Relaxed structures from a DFT study of Sn on Si's site at the stacking fault on (0001) in TaSi2 (P6222)

They can include metastable forms and reference structures, such as a clean host or a free molecule. Learned potentials proposed many of the starting structures, and made any amorphous part.

A guest at one site (Si95SnTa48), relaxed in r2SCAN:
144
Lattice="9.5525 0 0 -4.7762 8.2727 0 -1.1941 2.0682 26.3505" pbc="T T T"
Si 1.136 0.655 1.034
Si 5.912 0.656 1.034
Ta -1.193 2.069 1.034
Ta 3.583 2.069 1.034
Si 1.255 3.483 1.034
Si 6.031 3.483 1.034
Si -1.253 4.792 1.034
Si 3.524 4.791 1.034
Ta -3.581 6.206 1.034
Ta 1.195 6.206 1.034
Si -1.133 7.619 1.034
Si 3.643 7.619 1.034
Si 0 1.31 3.217
Si 4.777 1.31 3.216
Si 2.389 2.827 3.216
Si 7.166 2.827 3.216
Ta 0.001 4.136 3.214
Ta 4.778 4.136 3.216
Si -2.386 5.446 3.216
Si 2.39 5.447 3.215
Si 0.002 6.963 3.217
Si 4.778 6.963 3.216
Ta -2.387 8.272 3.217
Ta 2.389 8.272 3.217
Si 3.642 0.652 5.4
Si 8.418 0.652 5.401
Ta 1.195 2.068 5.396
Ta 5.973 2.066 5.395
Si -1.25 3.483 5.399
Si 3.525 3.482 5.4
Si 1.254 4.796 5.394
Si 6.03 4.792 5.399
Ta -1.192 6.205 5.397
Ta 3.583 6.205 5.395
Si -3.639 7.616 5.399
Si 1.137 7.619 5.403
Si 1.13 0.655 7.579
Si 5.913 0.659 7.588
Ta -1.192 2.066 7.583
Ta 3.587 2.067 7.582
Si 1.241 3.486 7.568
Si 6.049 3.472 7.567
Si -1.248 4.796 7.584
Si 3.512 4.798 7.574
Ta -3.58 6.201 7.586
Ta 1.192 6.205 7.588
Si -1.13 7.614 7.585
Si 3.638 7.611 7.584
Si 2.32 2.808 9.703
Ta 4.813 4.166 9.703
Si -0.012 1.279 9.761
Si 4.787 1.297 9.776
Si 7.166 2.849 9.771
Ta 0.002 4.138 9.787
Si -2.371 5.428 9.764
Si 2.391 5.423 9.777
Si 0.001 6.985 9.772
Si 4.779 6.985 9.766
Ta -2.39 8.273 9.778
Ta 2.385 8.265 9.788
Ta 1.145 2.025 11.924
Ta 6.022 2.018 11.941
Ta -1.192 6.196 11.936
Ta 3.58 6.261 11.932
Si -1.203 3.336 11.988
Sn 3.584 3.387 11.999
Si 1.176 4.95 12.006
Si 6.01 4.951 11.961
Si -3.595 7.489 11.984
Si 1.181 7.484 11.991
Si -1.18 8.956 11.987
Si 3.595 9.053 11.989
Si 7.17 1.348 14.243
Si 2.384 1.359 14.226
Si -0.005 2.78 14.231
Ta 7.162 4.138 14.213
Si -0.01 5.489 14.243
Si 4.773 5.489 14.231
Si -2.395 6.913 14.235
Si 2.38 6.922 14.238
Ta -0.002 8.265 14.224
Ta 4.778 8.268 14.22
Si 4.825 2.745 14.303
Ta 2.348 4.154 14.303
Ta 1.193 2.072 16.505
Ta 5.98 2.062 16.522
Si -1.218 3.371 16.456
Si 3.56 3.368 16.472
Si 1.202 4.918 16.479
Si 5.995 4.905 16.457
Ta -1.2 6.211 16.505
Ta 3.581 6.203 16.503
Si -3.608 7.507 16.458
Si 1.169 7.511 16.463
Si -1.174 9.038 16.46
Si 3.609 9.04 16.459
Si 2.453 2.727 18.656
Si 7.238 2.73 18.66
Ta -0.004 4.138 18.655
Ta 4.776 4.139 18.652
Si -2.458 5.548 18.654
Si 2.321 5.55 18.656
Si 0.066 6.867 18.655
Si 4.844 6.865 18.653
Ta -2.392 8.274 18.652
Ta 2.386 8.276 18.653
Si -4.846 9.683 18.654
Si -0.073 9.683 18.659
Si -0.056 2.721 20.836
Si 4.719 2.724 20.836
Ta -2.388 4.139 20.84
Ta 2.388 4.138 20.839
Si 0.057 5.555 20.836
Si 4.833 5.555 20.835
Si -2.446 6.859 20.835
Si 2.331 6.859 20.836
Ta -4.777 8.274 20.838
Ta 0 8.275 20.841
Si -2.331 9.69 20.836
Si 2.445 9.691 20.836
Ta 1.194 2.07 23.025
Ta 5.97 2.07 23.024
Si -1.194 3.38 23.02
Si 3.582 3.38 23.02
Si 1.194 4.897 23.02
Si 5.969 4.897 23.02
Ta -1.194 6.206 23.024
Ta 3.582 6.206 23.024
Si -3.582 7.516 23.02
Si 1.194 7.516 23.021
Si -1.195 9.033 23.021
Si 3.582 9.033 23.02
Si 2.448 2.725 25.204
Si 7.224 2.725 25.203
Ta 0 4.138 25.203
Ta 4.776 4.138 25.203
Si -2.448 5.55 25.203
Si 2.329 5.551 25.203
Si 0.06 6.861 25.203
Si 4.836 6.861 25.203
Ta -2.389 8.275 25.203
Ta 2.388 8.275 25.203
Si -4.836 9.687 25.204
Si -0.059 9.687 25.204

A guest at one site (Si95SnTa48), relaxed in r2SCAN:
144
Lattice="9.5525 0 0 -4.7762 8.2727 0 -1.1941 2.0682 26.3505" pbc="T T T"
Si 1.133 0.656 1.038
Si 5.909 0.656 1.038
Ta -1.195 2.07 1.039
Ta 3.581 2.07 1.038
Si 1.253 3.483 1.038
Si 6.029 3.483 1.038
Si -1.255 4.792 1.038
Si 3.522 4.792 1.038
Ta -3.583 6.206 1.039
Ta 1.193 6.206 1.038
Si -1.135 7.619 1.039
Si 3.641 7.619 1.038
Si -0.002 1.31 3.221
Si 4.774 1.31 3.221
Si 2.388 2.826 3.221
Si 7.164 2.827 3.221
Ta -0.001 4.137 3.221
Ta 4.775 4.137 3.221
Si -2.39 5.447 3.221
Si 2.386 5.447 3.221
Si -0.001 6.963 3.221
Si 4.776 6.963 3.221
Ta -2.39 8.273 3.22
Ta 2.387 8.273 3.221
Si 3.641 0.653 5.404
Si 8.417 0.654 5.404
Ta 1.192 2.069 5.4
Ta 5.969 2.069 5.4
Si -1.255 3.484 5.404
Si 3.521 3.484 5.404
Si 1.252 4.791 5.405
Si 6.028 4.792 5.405
Ta -1.195 6.205 5.401
Ta 3.581 6.205 5.4
Si -3.642 7.618 5.405
Si 1.134 7.617 5.403
Si 1.133 0.66 7.584
Si 5.913 0.656 7.58
Ta 3.581 2.068 7.584
Ta 8.356 2.07 7.586
Si 1.252 3.478 7.587
Si 6.029 3.478 7.587
Si -1.255 4.797 7.589
Si 3.522 4.796 7.588
Ta -3.582 6.205 7.591
Ta 1.194 6.205 7.59
Si -1.134 7.613 7.588
Si 3.642 7.612 7.588
Si 4.791 1.296 9.748
Si -0.011 1.276 9.754
Si 2.394 2.853 9.759
Si 7.161 2.851 9.768
Ta -0.001 4.131 9.784
Ta 4.777 4.138 9.784
Si -2.389 5.423 9.771
Si 2.39 5.423 9.771
Si -0.001 6.986 9.77
Si 4.774 6.98 9.774
Ta -2.392 8.271 9.779
Ta 2.386 8.268 9.78
Ta 1.159 2.094 11.867
Ta 5.97 2.066 11.921
Ta -1.194 6.202 11.923
Ta 3.583 6.199 11.927
Si -1.122 9.037 11.904
Si -1.215 3.346 11.972
Si 3.567 3.339 11.981
Si 1.201 4.928 11.976
Si 5.982 4.927 11.974
Si -3.599 7.486 11.981
Si 1.192 7.474 11.972
Si 3.588 9.067 11.976
Sn 2.407 1.338 14.224
Si 7.162 1.346 14.223
Si -0.03 2.802 14.224
Si 4.835 2.813 14.222
Ta -2.38 4.13 14.207
Ta 2.4 4.199 14.206
Si 0.003 5.492 14.223
Si 4.78 5.487 14.223
Si -2.394 6.82 14.223
Si 2.381 6.919 14.223
Ta 0.047 8.243 14.206
Ta 4.709 8.222 14.207
Ta 5.973 2.069 16.507
Si -1.227 3.376 16.46
Si 3.557 3.369 16.451
Si 1.216 4.905 16.455
Si 5.995 4.903 16.456
Ta -1.19 6.203 16.503
Ta 3.586 6.203 16.499
Si -3.612 7.519 16.452
Si 1.184 7.5 16.458
Si -1.101 9.003 16.528
Si 3.602 9.043 16.455
Ta 1.16 2.098 16.563
Si 2.466 2.73 18.665
Si 7.233 2.73 18.658
Ta 0 4.134 18.651
Ta 4.779 4.138 18.653
Si 2.322 5.547 18.654
Si -2.459 5.552 18.653
Si 0.072 6.86 18.658
Si 4.843 6.863 18.651
Ta -2.393 8.275 18.656
Ta 2.385 8.273 18.654
Si -4.859 9.68 18.672
Si -0.054 9.695 18.676
Si -0.057 2.723 20.839
Si 4.719 2.728 20.845
Ta -2.39 4.139 20.841
Ta 2.388 4.139 20.843
Si 0.055 5.552 20.838
Si 4.833 5.555 20.836
Si -2.445 6.858 20.838
Si 2.332 6.857 20.837
Ta 0 8.273 20.843
Ta 4.775 8.272 20.844
Si -2.332 9.69 20.839
Si 2.444 9.69 20.84
Ta 1.193 2.07 23.027
Ta 5.969 2.07 23.029
Si -1.196 3.379 23.024
Si 3.58 3.38 23.026
Si 1.192 4.897 23.024
Si 5.969 4.897 23.023
Ta -1.195 6.206 23.027
Ta 3.582 6.206 23.027
Si -3.583 7.516 23.024
Si 1.194 7.515 23.024
Si -1.195 9.033 23.024
Si 3.581 9.033 23.024
Si 2.446 2.725 25.208
Si 7.223 2.725 25.208
Ta -0.002 4.139 25.207
Ta 4.775 4.139 25.207
Si -2.448 5.551 25.207
Si 2.328 5.551 25.207
Si 0.058 6.862 25.207
Si 4.835 6.862 25.207
Ta -2.39 8.274 25.208
Ta 2.386 8.275 25.207
Si -4.837 9.687 25.208
Si -0.061 9.687 25.208

A guest at one site (Si95SnTa48), relaxed in r2SCAN:
144
Lattice="9.5525 0 0 -4.7762 8.2727 0 -1.1941 2.0682 26.3505" pbc="T T T"
Si 1.132 0.655 1.029
Si 5.908 0.655 1.029
Ta 3.58 2.069 1.03
Ta 8.356 2.07 1.03
Si 1.252 3.482 1.029
Si 6.027 3.484 1.029
Si -1.257 4.792 1.029
Si 3.52 4.792 1.031
Ta 1.193 6.206 1.03
Ta 5.968 6.206 1.028
Si -1.136 7.619 1.03
Si 3.639 7.62 1.028
Si -0.004 1.31 3.211
Si 4.773 1.311 3.213
Si 2.387 2.827 3.213
Si 7.16 2.825 3.211
Ta -0.002 4.138 3.21
Ta 4.771 4.136 3.214
Si -2.392 5.447 3.21
Si 2.384 5.446 3.217
Si -0.001 6.963 3.215
Si 4.769 6.958 3.207
Ta -2.389 8.274 3.212
Ta 2.384 8.271 3.211
Si 8.418 0.642 5.386
Si 3.642 0.656 5.4
Ta 1.188 2.072 5.389
Ta 5.97 2.068 5.397
Si -1.261 3.5 5.378
Si 3.516 3.481 5.404
Si 1.248 4.791 5.404
Si 6.023 4.791 5.395
Ta -1.198 6.209 5.393
Ta 3.58 6.202 5.398
Si -3.646 7.601 5.378
Si 1.135 7.615 5.401
Si 1.195 0.613 7.513
Ta 8.309 2.085 7.508
Si 5.907 0.658 7.592
Ta 3.58 2.068 7.597
Si 1.243 3.475 7.594
Si 6.012 3.487 7.579
Si -1.258 4.795 7.58
Si 3.514 4.791 7.59
Ta 1.196 6.202 7.595
Ta 5.969 6.202 7.582
Si -1.123 7.608 7.582
Si 3.637 7.615 7.597
Sn 0.003 1.331 9.782
Si 4.778 1.282 9.785
Si 2.417 2.874 9.815
Si 7.135 2.872 9.76
Ta 4.778 4.133 9.795
Ta -0.001 4.196 9.8
Si -2.39 5.428 9.776
Si 2.386 5.428 9.787
Si 4.775 6.882 9.78
Si 0 6.982 9.784
Ta -2.34 8.235 9.791
Ta 2.344 8.232 9.807
Ta 5.974 2.071 11.941
Ta -1.196 6.196 11.94
Ta 1.241 2.099 12.033
Si -1.201 3.343 11.994
Si 3.591 3.351 12.011
Si 1.213 4.931 12.005
Si 5.987 4.928 11.997
Ta 3.58 6.205 11.951
Si -3.58 7.485 11.991
Si 1.173 7.473 12.008
Si -1.174 9.068 12.001
Si 3.53 9.032 12.079
Si 4.783 2.782 14.238
Ta -2.385 4.138 14.222
Ta 2.394 4.136 14.225
Si 0.001 5.491 14.237
Si 4.786 5.489 14.235
Si -2.383 6.916 14.233
Si 2.383 6.918 14.24
Ta -4.77 8.268 14.223
Ta 0.005 8.271 14.228
Si 2.407 1.344 14.256
Si 7.156 1.363 14.252
Si -0.007 2.79 14.252
Ta 1.196 2.069 16.506
Ta 5.972 2.069 16.507
Si -1.218 3.372 16.459
Si 3.563 3.368 16.456
Si 1.219 4.903 16.454
Si 5.997 4.904 16.453
Ta -1.19 6.205 16.502
Ta 3.586 6.204 16.497
Si -3.602 7.505 16.455
Si 1.172 7.507 16.459
Si -1.164 9.039 16.46
Si 3.609 9.041 16.457
Ta 0.002 4.138 18.646
Ta 4.778 4.138 18.647
Si -2.455 5.548 18.649
Si 2.322 5.548 18.648
Si 4.846 6.863 18.648
Ta -2.387 8.274 18.646
Ta 2.389 8.274 18.647
Si 2.46 2.728 18.65
Si 7.236 2.728 18.652
Si 0.071 6.863 18.65
Si -4.844 9.683 18.65
Si -0.067 9.684 18.653
Si -0.055 2.722 20.83
Si 4.721 2.723 20.831
Ta -2.387 4.138 20.834
Ta 2.389 4.138 20.833
Si 0.058 5.553 20.83
Si 4.834 5.554 20.829
Si -2.444 6.858 20.829
Si 2.333 6.858 20.829
Ta -4.775 8.274 20.833
Ta 0.001 8.273 20.834
Si -2.33 9.689 20.83
Si 2.446 9.69 20.831
Ta 1.194 2.069 23.018
Ta 5.97 2.069 23.019
Si -1.194 3.379 23.015
Si 3.582 3.379 23.015
Si 1.194 4.896 23.015
Si 5.97 4.896 23.015
Ta -1.194 6.205 23.018
Ta 3.582 6.205 23.018
Si -3.582 7.515 23.015
Si 1.195 7.515 23.015
Si -1.194 9.032 23.015
Si 3.582 9.032 23.015
Si 2.447 2.725 25.198
Si 7.223 2.726 25.198
Ta -0.001 4.138 25.198
Ta 4.775 4.138 25.198
Si -2.448 5.551 25.198
Si 2.328 5.55 25.199
Si 0.058 6.861 25.199
Si 4.835 6.862 25.198
Ta -2.39 8.275 25.199
Ta 2.386 8.274 25.198
Si -4.837 9.687 25.198
Si -0.061 9.687 25.199

A guest at one site (Si95SnTa48), relaxed in r2SCAN:
144
Lattice="9.5525 0 0 -4.7762 8.2727 0 -1.1941 2.0682 26.3505" pbc="T T T"
Si 5.904 0.613 1.012
Si 1.141 0.659 1.039
Ta 3.525 2.036 1.039
Ta -1.14 2.05 1.046
Si 1.246 3.478 1.044
Sn 5.994 3.461 1.039
Si -1.175 4.837 1.039
Ta 1.195 6.206 1.039
Ta -3.572 6.261 1.032
Si -1.142 7.614 1.033
Si 3.643 7.619 1.038
Si 3.483 4.806 1.065
Si 0.008 1.303 3.244
Si 4.77 1.319 3.233
Si 2.386 2.831 3.246
Ta 0 4.141 3.245
Si -2.395 5.451 3.229
Si 2.368 5.459 3.247
Si 0.001 6.971 3.235
Si 4.775 6.967 3.235
Ta -2.386 8.271 3.233
Ta 2.387 8.277 3.232
Si 7.233 2.796 3.31
Ta 4.735 4.17 3.321
Si 3.637 0.658 5.424
Si 8.416 0.653 5.429
Ta 1.187 2.07 5.427
Ta 5.963 2.072 5.432
Si -1.241 3.494 5.448
Si 3.502 3.481 5.45
Si 1.249 4.796 5.432
Si 6.038 4.797 5.442
Ta -1.193 6.208 5.42
Ta 3.581 6.205 5.423
Si -3.639 7.621 5.427
Si 1.131 7.625 5.424
Si 1.131 0.66 7.612
Si 5.907 0.659 7.613
Ta 3.578 2.069 7.618
Ta 8.356 2.069 7.616
Si 1.251 3.48 7.616
Si 6.028 3.48 7.615
Si -1.256 4.804 7.619
Si 3.519 4.8 7.615
Ta -3.584 6.209 7.618
Ta 1.191 6.208 7.614
Si -1.136 7.617 7.609
Si 3.639 7.615 7.613
Si -0.002 1.287 9.792
Si 4.775 1.287 9.793
Si 2.385 2.852 9.795
Si 7.161 2.852 9.794
Ta -0.002 4.138 9.81
Ta 4.774 4.138 9.808
Si -2.391 5.424 9.795
Si 2.385 5.424 9.793
Si -0.003 6.988 9.793
Si 4.772 6.988 9.794
Ta -2.39 8.274 9.807
Ta 2.386 8.274 9.807
Ta 1.192 2.066 11.942
Ta 5.968 2.066 11.942
Ta -1.196 6.203 11.942
Ta 3.58 6.203 11.942
Si -1.206 3.34 11.994
Si 3.57 3.341 11.994
Si 1.204 4.93 11.994
Si 5.98 4.929 11.994
Si -3.594 7.477 11.994
Si 1.182 7.477 11.993
Si -1.184 9.066 11.993
Si 3.592 9.066 11.994
Si 2.392 1.35 14.222
Si 7.167 1.351 14.222
Si -0.003 2.782 14.223
Si 4.774 2.782 14.223
Ta 2.389 4.135 14.206
Ta 7.164 4.134 14.206
Si 0.003 5.487 14.223
Si 4.779 5.487 14.222
Si -2.391 6.919 14.223
Si 2.385 6.918 14.223
Ta 0 8.271 14.206
Ta 4.776 8.271 14.206
Si -1.217 3.368 16.438
Si 3.559 3.368 16.437
Si 1.219 4.902 16.437
Si 5.994 4.902 16.436
Si -3.606 7.504 16.437
Si 1.171 7.504 16.438
Si -1.169 9.039 16.436
Si 3.606 9.039 16.437
Ta 1.195 2.067 16.484
Ta 5.972 2.067 16.484
Ta -1.193 6.203 16.484
Ta 3.583 6.203 16.485
Si 2.459 2.724 18.631
Si 7.234 2.724 18.631
Ta 0 4.135 18.628
Ta 4.776 4.134 18.627
Si -2.457 5.543 18.63
Si 2.32 5.545 18.631
Si 0.071 6.86 18.633
Si 4.847 6.861 18.631
Ta -2.388 8.271 18.625
Ta 2.388 8.271 18.628
Si -4.845 9.681 18.632
Si -0.069 9.679 18.631
Si -0.056 2.719 20.813
Si 4.723 2.717 20.81
Ta -2.385 4.134 20.814
Ta 2.387 4.134 20.813
Si 0.059 5.549 20.816
Si 4.835 5.549 20.81
Si -2.437 6.853 20.806
Si 2.332 6.856 20.812
Ta -4.776 8.271 20.816
Ta 0.003 8.269 20.817
Si -2.33 9.685 20.809
Si 2.445 9.686 20.812
Ta 1.193 2.062 23.001
Ta 5.971 2.069 23.005
Si -1.19 3.379 23.002
Si 3.571 3.361 22.979
Si 1.196 4.891 23.005
Si 5.981 4.901 22.988
Ta -1.19 6.205 23.008
Ta 3.582 6.197 22.997
Si -3.566 7.52 22.981
Si 1.198 7.509 23.005
Si -1.192 9.026 22.997
Si 3.58 9.032 23
Ta 4.784 4.086 25.107
Si 4.844 6.936 25.118
Si 2.451 2.72 25.182
Si 7.227 2.721 25.194
Ta -0.001 4.141 25.195
Si -2.447 5.542 25.2
Si 2.334 5.541 25.197
Si 0.067 6.857 25.194
Ta -2.384 8.271 25.183
Ta 2.391 8.27 25.196
Si -4.837 9.698 25.186
Si -0.058 9.663 25.182

A guest at one site (Si95SnTa48), relaxed in r2SCAN:
144
Lattice="9.5525 0 0 -4.7762 8.2727 0 -1.1941 2.0682 26.3505" pbc="T T T"
Si 1.131 0.651 1.048
Ta -1.194 2.072 1.046
Si 1.252 3.474 1.042
Si 6.025 3.473 1.045
Si -1.262 4.787 1.047
Ta 5.966 6.202 1.045
Si 5.907 0.65 1.059
Ta 3.573 2.017 1.135
Si 3.514 4.866 1.123
Ta 1.189 6.203 1.058
Si -1.136 7.595 1.059
Si 3.643 7.63 1.056
Si -0.004 1.311 3.239
Si 7.163 2.822 3.236
Ta -0.004 4.136 3.236
Ta 4.776 4.128 3.246
Si -2.393 5.44 3.236
Si -0.002 6.956 3.244
Si 4.778 6.963 3.24
Ta -2.389 8.272 3.238
Ta 2.389 8.266 3.242
Si 4.787 1.293 3.262
Si 2.378 2.832 3.253
Si 2.371 5.451 3.26
Si 3.637 0.65 5.429
Si 8.417 0.652 5.425
Ta 1.19 2.065 5.425
Ta 5.971 2.065 5.426
Si -1.256 3.478 5.423
Si 3.521 3.478 5.429
Si 1.245 4.786 5.432
Si 6.029 4.788 5.426
Ta -1.197 6.2 5.422
Ta 3.582 6.202 5.423
Si -3.642 7.615 5.426
Si 1.134 7.614 5.429
Si 1.132 0.655 7.61
Si 5.908 0.656 7.61
Ta 3.581 2.065 7.613
Ta 8.357 2.066 7.612
Si 1.254 3.473 7.612
Si 6.029 3.475 7.61
Si -1.256 4.792 7.608
Si 3.52 4.793 7.61
Ta 1.193 6.201 7.615
Ta 5.969 6.202 7.612
Si -1.134 7.609 7.61
Si 3.642 7.611 7.609
Si 0 1.284 9.789
Si 4.776 1.284 9.789
Si 2.387 2.847 9.79
Si 7.163 2.848 9.79
Ta -0.001 4.134 9.803
Ta 4.776 4.134 9.803
Si -2.388 5.421 9.788
Si 2.389 5.42 9.789
Si -0.002 6.984 9.79
Si 4.775 6.984 9.79
Ta -2.389 8.27 9.804
Ta 2.388 8.27 9.803
Ta 1.193 2.065 11.937
Ta 5.969 2.065 11.938
Ta -1.195 6.201 11.937
Ta 3.581 6.201 11.938
Si -1.205 3.339 11.989
Si 3.572 3.339 11.99
Si 1.205 4.928 11.989
Si 5.981 4.928 11.989
Si -3.593 7.475 11.989
Si 1.183 7.476 11.989
Si -1.183 9.064 11.989
Si 3.593 9.064 11.989
Si 2.393 1.352 14.218
Si 7.169 1.352 14.218
Si -0.001 2.783 14.219
Si 4.775 2.783 14.219
Ta -2.386 4.135 14.202
Ta 2.39 4.135 14.201
Si 0.005 5.488 14.217
Si 4.781 5.488 14.218
Si -2.39 6.92 14.218
Si 2.387 6.919 14.218
Ta -4.774 8.272 14.201
Ta 0.002 8.272 14.201
Si -1.215 3.371 16.434
Si 3.561 3.372 16.433
Si 1.221 4.906 16.432
Si 5.998 4.906 16.432
Si -3.601 7.508 16.433
Si 1.174 7.508 16.431
Si -1.167 9.043 16.434
Si 3.61 9.043 16.432
Ta 1.198 2.071 16.481
Ta 5.974 2.07 16.481
Ta -1.19 6.207 16.478
Ta 3.586 6.207 16.48
Si 2.46 2.728 18.628
Si 7.236 2.728 18.629
Ta 0.002 4.138 18.624
Ta 4.779 4.138 18.621
Si -2.452 5.55 18.625
Si 2.323 5.55 18.626
Si 0.071 6.872 18.622
Si 4.848 6.868 18.626
Ta -2.385 8.278 18.625
Ta 2.39 8.278 18.622
Si -4.841 9.685 18.628
Si -0.065 9.688 18.632
Si -0.055 2.72 20.81
Si 4.724 2.725 20.815
Ta -2.381 4.14 20.812
Ta 2.396 4.141 20.808
Si 0.046 5.565 20.791
Si 4.854 5.552 20.789
Si -2.44 6.863 20.807
Si 2.323 6.865 20.797
Ta -4.775 8.274 20.815
Ta -0.002 8.277 20.818
Si -2.327 9.696 20.814
Si 2.443 9.692 20.812
Si 1.126 4.866 22.93
Ta 3.623 6.24 22.922
Ta 1.196 2.074 23.012
Ta 5.968 2.067 23.011
Si -1.202 3.372 22.997
Si 3.588 3.388 23.008
Si 5.973 4.901 22.994
Ta -1.194 6.211 22.999
Si -3.562 7.528 22.994
Si 1.201 7.521 23.011
Si -1.194 9.041 23.006
Si 3.584 9.037 23.006
Si 2.454 2.683 25.23
Si 7.217 2.729 25.203
Ta -0.054 4.119 25.196
Ta 4.833 4.104 25.202
Si -2.44 5.547 25.197
Sn 2.364 5.53 25.203
Si -0.019 6.907 25.203
Si 4.875 6.876 25.176
Ta -2.39 8.275 25.202
Ta 2.377 8.33 25.209
Si -4.837 9.687 25.203
Si -0.053 9.682 25.209
